Relaxed structures: P2/c YTaO4(001) on C2/c Nb2O5(100)

1 cell of YTaO4(001) on 1 of Nb2O5(100), with [100] along [010]; the film is strained by +2.1% and −4.7% in the plane and +1.6% along its normal. The learned potential PET-MAD placed the film on the substrate, for up to three pairs of terminations. DFT then relaxed up to 6 Å on each side of the interface, with the rest of the substrate held and the rest of the film rigid, and the same atoms of each slab alone.

The interface (12 Nb, 58 O, 7 Ta and 7 Y atoms), relaxed in r2SCAN+rVV10:
84
Lattice="4.868 0 0 0 5.5447 0 0 0 50.4" pbc="T T F"
O 4.728 2.349 6.968
O 0.142 5.122 6.971
Nb 3.782 0.767 7.77
O 2.331 2.125 7.753
Nb 1.077 3.539 7.768
O 2.537 4.896 7.751
O 4.353 0.87 9.56
O 0.513 3.641 9.561
O 2.152 0.005 10.897
O 2.714 2.777 10.896
Nb 3.685 1.32 11.298
Nb 1.184 4.093 11.298
O 0.352 2.2 12.104
O 4.516 4.972 12.104
O 2.786 1.142 13.195
O 2.082 3.915 13.195
Nb 1.259 2.033 14.011
Nb 3.609 4.805 14.011
O 0.276 0.571 14.393
O 4.592 3.344 14.393
O 1.948 2.5 15.732
O 2.92 5.272 15.732
O 4.592 1.657 17.072
O 0.276 4.429 17.072
Nb 3.609 0.195 17.454
Nb 1.259 2.967 17.454
O 2.082 1.086 18.27
O 2.786 3.858 18.27
O 4.515 0.028 19.359
O 0.35 2.802 19.368
Nb 1.165 0.918 20.188
Nb 3.687 3.694 20.17
O 2.703 2.236 20.569
O 2.159 5.003 20.557
O 0.464 1.333 21.908
O 4.405 4.194 21.886
O 2.183 3.313 23.167
O 2.651 0.483 23.266
Nb 1.201 1.873 23.614
Nb 3.695 4.583 23.607
O 4.555 2.805 24.329
O 0.167 0.042 24.668
O 1.871 1.634 25.505
O 2.725 4.349 25.505
Ta 1.399 5.372 26.313
Y 3.799 2.383 26.4
O 0.251 4.102 27.08
O 2.613 0.418 27.736
O 0.288 1.149 27.728
O 2.751 3.112 28.203
Ta 1.627 1.859 29.014
Y 4.092 4.86 29.007
O 0.495 3.108 29.811
O 2.912 1.206 30.333
O 0.612 0.462 30.389
O 3.046 4.093 30.863
Y 4.343 2.324 31.683
Ta 1.91 5.301 31.685
O 0.772 4.093 32.505
O 3.203 0.462 32.985
O 0.902 1.203 33.054
O 3.336 3.115 33.535
Ta 2.194 1.91 34.355
Y 4.63 4.886 34.356
O 1.058 3.12 35.176
O 1.189 0.464 35.725
O 3.487 1.204 35.657
O 3.619 4.093 36.205
Y 0.048 2.324 37.026
Ta 2.483 5.301 37.027
O 1.345 4.093 37.848
O 3.776 0.52 38.253
O 1.451 1.178 38.461
O 3.847 3.205 38.851
Ta 2.753 1.967 39.682
Y 0.3 4.919 39.714
O 1.621 3.164 40.568
O 4.053 1.145 40.787
O 1.645 0.535 41.297
O 4.182 4.013 41.61
Y 0.458 2.288 42.349
Ta 2.903 5.133 42.419
O 1.854 3.913 43.31
O 3.79 0.851 43.43

The strained slab of P2/c YTaO4(001) alone (28 O, 7 Ta and 7 Y atoms), relaxed in r2SCAN+rVV10:
42
Lattice="4.868 0 0 0 5.5447 0 0 0 32" pbc="T T F"
O 0.611 0.87 6.937
O 2.533 3.951 7.073
Y 3.916 2.298 7.999
Ta 1.468 5.154 7.967
O 0.194 4.005 8.748
O 2.743 0.544 9.088
O 0.339 1.119 9.558
O 2.755 3.164 9.789
Y 4.083 4.91 10.643
Ta 1.633 1.946 10.675
O 0.537 3.19 11.499
O 2.941 1.174 11.899
O 0.612 0.515 12.096
O 3.042 4.089 12.508
Y 4.339 2.32 13.329
Ta 1.906 5.297 13.33
O 0.768 4.088 14.151
O 3.199 0.458 14.63
O 0.899 1.198 14.699
O 3.332 3.111 15.18
Ta 2.19 1.906 16
Y 4.626 4.882 16.001
O 1.054 3.115 16.821
O 3.483 1.199 17.302
O 1.185 0.459 17.37
O 3.616 4.089 17.85
Y 0.044 2.32 18.671
Ta 2.48 5.297 18.672
O 1.341 4.088 19.493
O 3.773 0.516 19.898
O 1.447 1.173 20.106
O 3.844 3.201 20.496
Ta 2.75 1.962 21.328
Y 0.296 4.914 21.36
O 1.617 3.16 22.213
O 4.049 1.14 22.432
O 1.641 0.53 22.942
O 4.178 4.009 23.255
Y 0.454 2.283 23.995
Ta 2.9 5.128 24.064
O 1.85 3.909 24.955
O 3.786 0.847 25.075
